Relaxed structures from a DFT study of SiHI adsorbed on Si-terminated Mo3Si(110)

They can include metastable forms and reference structures, such as a clean host or a free molecule. Learned potentials proposed many of the starting structures, and made any amorphous part.

A slab (HIMo48Si25), relaxed in rev-vdW-DF2 with the first 32 atoms held:
75
Lattice="11.9807 0 0 -3.9936 11.2955 0 0 0 25" pbc="T T F"
Si 5.99 0 6
Si 9.984 1.412 6
Si 1.997 2.824 6
Si 5.99 4.236 6
Si -1.997 5.648 6
Si 1.997 7.06 6
Si 5.99 8.472 6
Si -1.997 9.884 6
Mo 0.499 0.706 6.865
Mo 3.494 0.706 6.865
Mo -0.499 3.53 6.865
Mo 8.486 3.53 6.865
Mo 4.493 6.354 6.865
Mo 7.488 6.354 6.865
Mo 0.499 9.178 6.865
Mo 3.494 9.178 6.865
Mo 7.987 0.706 7.729
Mo 5.99 2.118 7.729
Mo 3.994 3.53 7.729
Mo 1.997 4.942 7.729
Mo 0 6.354 7.729
Mo -1.997 7.766 7.729
Mo 7.987 9.178 7.729
Mo 5.99 10.589 7.729
Mo 1.498 2.118 8.594
Mo 10.483 2.118 8.594
Mo 6.489 4.942 8.594
Mo 9.485 4.942 8.594
Mo 2.496 7.766 8.594
Mo 5.491 7.766 8.594
Mo -1.498 10.589 8.594
Mo 1.498 10.589 8.594
Si 0.006 0.005 9.433
Si 3.987 1.405 9.43
Si 8.005 2.835 9.443
Si -0.014 4.227 9.439
Si 4.001 5.657 9.427
Si 7.982 7.063 9.431
Si -0.001 8.486 9.44
Si 3.993 9.873 9.437
Mo 9.456 0.609 10.327
Mo 6.557 0.794 10.314
Mo 5.433 3.443 10.317
Mo 2.556 3.619 10.317
Mo 1.429 6.268 10.317
Mo -1.464 6.451 10.32
Mo 6.558 9.255 10.321
Mo -2.569 9.118 10.351
Mo 2.003 0.722 11.146
Mo 5.988 6.348 11.149
Mo 3.981 7.748 11.141
Mo 0.028 10.615 11.14
Mo 0.008 2.13 11.165
Mo 9.988 3.534 11.165
Mo 7.988 4.939 11.167
Mo 2.001 9.178 11.154
Mo 4.453 2.058 12.108
Mo 7.542 2.173 12.113
Mo 0.446 4.885 12.114
Mo 3.541 5.006 12.103
Mo -0.43 7.834 12.084
Mo 4.437 10.5 12.093
Mo 8.357 7.637 12.181
Mo 7.583 10.717 12.217
Si 6.048 0.066 12.687
Si 9.936 1.349 12.704
Si 2.046 2.893 12.687
Si 5.948 4.169 12.685
Si -1.953 5.718 12.71
Si 1.953 6.993 12.688
Si 5.977 8.529 12.678
Si -1.92 9.873 12.697
H 7.477 10.592 14.048
Si 8.301 9.111 14.135
I 8.497 9.222 16.587

A slab (HIMo48Si25), relaxed in rev-vdW-DF2 with the first 32 atoms held:
75
Lattice="11.9807 0 0 -3.9936 11.2955 0 0 0 25" pbc="T T F"
Si 5.99 0 6
Si 9.984 1.412 6
Si 1.997 2.824 6
Si 5.99 4.236 6
Si -1.997 5.648 6
Si 1.997 7.06 6
Si 5.99 8.472 6
Si -1.997 9.884 6
Mo 0.499 0.706 6.865
Mo 3.494 0.706 6.865
Mo -0.499 3.53 6.865
Mo 8.486 3.53 6.865
Mo 4.493 6.354 6.865
Mo 7.488 6.354 6.865
Mo 0.499 9.178 6.865
Mo 3.494 9.178 6.865
Mo 7.987 0.706 7.729
Mo 5.99 2.118 7.729
Mo 3.994 3.53 7.729
Mo 1.997 4.942 7.729
Mo 0 6.354 7.729
Mo -1.997 7.766 7.729
Mo 7.987 9.178 7.729
Mo 5.99 10.589 7.729
Mo 1.498 2.118 8.594
Mo 10.483 2.118 8.594
Mo 6.489 4.942 8.594
Mo 9.485 4.942 8.594
Mo 2.496 7.766 8.594
Mo 5.491 7.766 8.594
Mo -1.498 10.589 8.594
Mo 1.498 10.589 8.594
Si 0.008 0.005 9.428
Si 3.983 1.412 9.446
Si 7.989 2.836 9.438
Si 0.001 4.223 9.435
Si 3.999 5.647 9.427
Si 7.979 7.048 9.431
Si 0.012 8.481 9.44
Si 3.978 9.873 9.44
Mo 9.419 0.618 10.314
Mo 6.522 0.804 10.323
Mo 5.422 3.452 10.324
Mo 2.57 3.605 10.349
Mo 1.458 6.267 10.32
Mo -1.429 6.44 10.321
Mo -2.554 9.092 10.319
Mo 6.548 9.263 10.316
Mo -0.025 2.096 11.131
Mo 7.992 4.951 11.149
Mo 1.994 0.686 11.158
Mo 9.979 3.531 11.152
Mo 5.992 6.358 11.152
Mo 3.993 7.767 11.159
Mo 1.994 9.174 11.163
Mo -0.003 10.583 11.167
Mo 7.544 2.204 12.089
Mo 0.423 4.868 12.065
Mo 8.439 7.697 12.102
Mo -0.451 7.825 12.121
Mo 4.452 10.532 12.112
Mo 7.529 10.65 12.105
Mo 4.422 1.999 12.199
Mo 3.615 5.083 12.184
Si 6.054 0.059 12.686
Si 9.933 1.349 12.685
Si 1.938 2.823 12.666
Si 5.971 4.173 12.682
Si -1.956 5.711 12.692
Si 1.947 6.994 12.707
Si 6.034 8.535 12.686
Si -2.042 9.811 12.693
Si 2.9 4.182 14.354
I 4.224 2.044 15.174
H 2.085 4.526 15.566

A slab (HIMo48Si25), relaxed in rev-vdW-DF2 with the first 32 atoms held:
75
Lattice="11.9807 0 0 -3.9936 11.2955 0 0 0 25" pbc="T T F"
Si 5.99 0 6
Si 9.984 1.412 6
Si 1.997 2.824 6
Si 5.99 4.236 6
Si -1.997 5.648 6
Si 1.997 7.06 6
Si 5.99 8.472 6
Si -1.997 9.884 6
Mo 0.499 0.706 6.865
Mo 3.494 0.706 6.865
Mo -0.499 3.53 6.865
Mo 8.486 3.53 6.865
Mo 4.493 6.354 6.865
Mo 7.488 6.354 6.865
Mo 0.499 9.178 6.865
Mo 3.494 9.178 6.865
Mo 7.987 0.706 7.729
Mo 5.99 2.118 7.729
Mo 3.994 3.53 7.729
Mo 1.997 4.942 7.729
Mo 0 6.354 7.729
Mo -1.997 7.766 7.729
Mo 7.987 9.178 7.729
Mo 5.99 10.589 7.729
Mo 1.498 2.118 8.594
Mo 10.483 2.118 8.594
Mo 6.489 4.942 8.594
Mo 9.485 4.942 8.594
Mo 2.496 7.766 8.594
Mo 5.491 7.766 8.594
Mo -1.498 10.589 8.594
Mo 1.498 10.589 8.594
Si 11.976 0.004 9.43
Si 3.989 1.392 9.443
Si 7.996 2.828 9.437
Si -0.007 4.226 9.427
Si 3.998 5.657 9.43
Si 7.973 7.055 9.44
Si 0.003 8.488 9.439
Si 3.991 9.876 9.433
Mo 9.433 0.616 10.32
Mo 6.571 0.765 10.327
Mo 5.431 3.437 10.314
Mo 2.558 3.613 10.317
Mo 1.433 6.268 10.317
Mo -1.44 6.447 10.317
Mo -2.577 9.113 10.32
Mo 6.521 9.267 10.351
Mo 0.005 2.122 11.149
Mo 9.996 3.548 11.141
Mo 5.976 6.319 11.141
Mo 3.98 7.755 11.147
Mo 1.999 0.706 11.167
Mo 7.988 4.938 11.154
Mo 1.988 9.166 11.165
Mo -0.003 10.584 11.165
Mo 4.459 2.049 12.113
Mo 7.554 2.2 12.093
Mo 0.454 4.876 12.103
Mo 3.538 4.998 12.108
Mo 8.444 7.677 12.085
Mo -0.463 7.835 12.114
Mo 4.404 10.457 12.217
Mo 7.565 10.753 12.18
Si 6.034 0.067 12.704
Si 9.925 1.404 12.677
Si 2.046 2.886 12.685
Si 5.947 4.159 12.688
Si -1.949 5.711 12.688
Si 1.947 6.99 12.688
Si 6.026 8.404 12.698
Si -2.049 9.819 12.709
H 4.485 10.601 14.047
Si 6.158 10.32 14.135
I 6.101 10.106 16.588

A slab (HIMo48Si25), relaxed in rev-vdW-DF2 with the first 32 atoms held:
75
Lattice="11.9807 0 0 -3.9936 11.2955 0 0 0 25" pbc="T T F"
Si 5.99 0 6
Si 9.984 1.412 6
Si 1.997 2.824 6
Si 5.99 4.236 6
Si -1.997 5.648 6
Si 1.997 7.06 6
Si 5.99 8.472 6
Si -1.997 9.884 6
Mo 0.499 0.706 6.865
Mo 3.494 0.706 6.865
Mo -0.499 3.53 6.865
Mo 8.486 3.53 6.865
Mo 4.493 6.354 6.865
Mo 7.488 6.354 6.865
Mo 0.499 9.178 6.865
Mo 3.494 9.178 6.865
Mo 7.987 0.706 7.729
Mo 5.99 2.118 7.729
Mo 3.994 3.53 7.729
Mo 1.997 4.942 7.729
Mo 0 6.354 7.729
Mo -1.997 7.766 7.729
Mo 7.987 9.178 7.729
Mo 5.99 10.589 7.729
Mo 1.498 2.118 8.594
Mo 10.483 2.118 8.594
Mo 6.489 4.942 8.594
Mo 9.485 4.942 8.594
Mo 2.496 7.766 8.594
Mo 5.491 7.766 8.594
Mo -1.498 10.589 8.594
Mo 1.498 10.589 8.594
Si 0.005 0.016 9.438
Si 3.988 1.395 9.444
Si 7.991 2.826 9.446
Si -0.006 4.225 9.429
Si 4.003 5.656 9.435
Si 7.978 7.056 9.426
Si -0.002 8.472 9.447
Si 3.981 9.869 9.44
Mo 9.409 0.628 10.312
Mo 6.549 0.779 10.319
Mo 5.455 3.433 10.32
Mo 2.56 3.615 10.314
Mo 1.446 6.268 10.31
Mo -2.562 9.101 10.315
Mo 6.549 9.262 10.313
Mo -1.457 6.418 10.369
Mo 9.988 3.511 11.12
Mo 7.975 4.95 11.116
Mo 5.983 6.376 11.132
Mo 1.999 0.699 11.163
Mo 0.011 2.119 11.156
Mo 3.984 7.77 11.161
Mo 1.991 9.175 11.165
Mo -0.001 10.583 11.17
Mo 4.442 2.037 12.092
Mo 0.465 4.876 12.087
Mo 3.516 5.013 12.112
Mo 8.453 7.713 12.089
Mo -0.441 7.847 12.096
Mo 4.448 10.516 12.095
Mo 7.541 10.635 12.109
Mo 7.603 2.244 12.177
Si 6.057 0.084 12.691
Si 9.98 1.307 12.666
Si 2.046 2.885 12.686
Si 5.864 4.2 12.669
Si 1.945 6.997 12.694
Si 6.036 8.528 12.687
Si -2.04 9.816 12.699
Si -1.904 5.684 12.814
Si 8.279 4.403 13.613
H 8.238 2.832 13.993
I 7.165 5.436 15.641

A slab (HIMo48Si25), relaxed in rev-vdW-DF2 with the first 32 atoms held:
75
Lattice="11.9807 0 0 -3.9936 11.2955 0 0 0 25" pbc="T T F"
Si 5.99 0 6
Si 9.984 1.412 6
Si 1.997 2.824 6
Si 5.99 4.236 6
Si -1.997 5.648 6
Si 1.997 7.06 6
Si 5.99 8.472 6
Si -1.997 9.884 6
Mo 0.499 0.706 6.865
Mo 3.494 0.706 6.865
Mo -0.499 3.53 6.865
Mo 8.486 3.53 6.865
Mo 4.493 6.354 6.865
Mo 7.488 6.354 6.865
Mo 0.499 9.178 6.865
Mo 3.494 9.178 6.865
Mo 7.987 0.706 7.729
Mo 5.99 2.118 7.729
Mo 3.994 3.53 7.729
Mo 1.997 4.942 7.729
Mo 0 6.354 7.729
Mo -1.997 7.766 7.729
Mo 7.987 9.178 7.729
Mo 5.99 10.589 7.729
Mo 1.498 2.118 8.594
Mo 10.483 2.118 8.594
Mo 6.489 4.942 8.594
Mo 9.485 4.942 8.594
Mo 2.496 7.766 8.594
Mo 5.491 7.766 8.594
Mo -1.498 10.589 8.594
Mo 1.498 10.589 8.594
Si 0.006 0.018 9.441
Si 3.999 1.421 9.446
Si 7.991 2.84 9.438
Si -0.007 4.221 9.439
Si 4.012 5.652 9.442
Si 7.982 7.052 9.431
Si 0.006 8.484 9.428
Si 3.989 9.875 9.435
Mo 9.406 0.644 10.321
Mo 6.534 0.791 10.296
Mo 2.568 3.6 10.314
Mo 1.437 6.266 10.313
Mo -1.435 6.443 10.317
Mo -2.556 9.099 10.318
Mo 6.552 9.267 10.317
Mo 5.458 3.441 10.374
Mo 8.002 4.96 11.144
Mo 6.007 6.386 11.147
Mo 1.989 9.169 11.144
Mo 1.997 0.709 11.165
Mo -0.003 2.116 11.165
Mo 9.992 3.542 11.165
Mo 3.994 7.771 11.153
Mo -0.003 10.59 11.154
Mo 0.456 4.891 12.115
Mo 3.53 5.033 12.074
Mo 8.439 7.707 12.107
Mo -0.454 7.836 12.096
Mo 4.443 10.511 12.087
Mo 7.527 10.664 12.108
Mo 4.391 1.95 12.198
Mo 7.565 2.208 12.183
Si 6.074 0.039 12.647
Si 9.929 1.353 12.708
Si 2.03 2.915 12.683
Si 5.93 4.289 12.714
Si -1.954 5.716 12.69
Si 1.951 7.004 12.683
Si 6.035 8.545 12.69
Si -2.045 9.825 12.687
Si 6.727 2.818 14.415
I 4.489 1.733 15.166
H 7.066 3.581 15.668
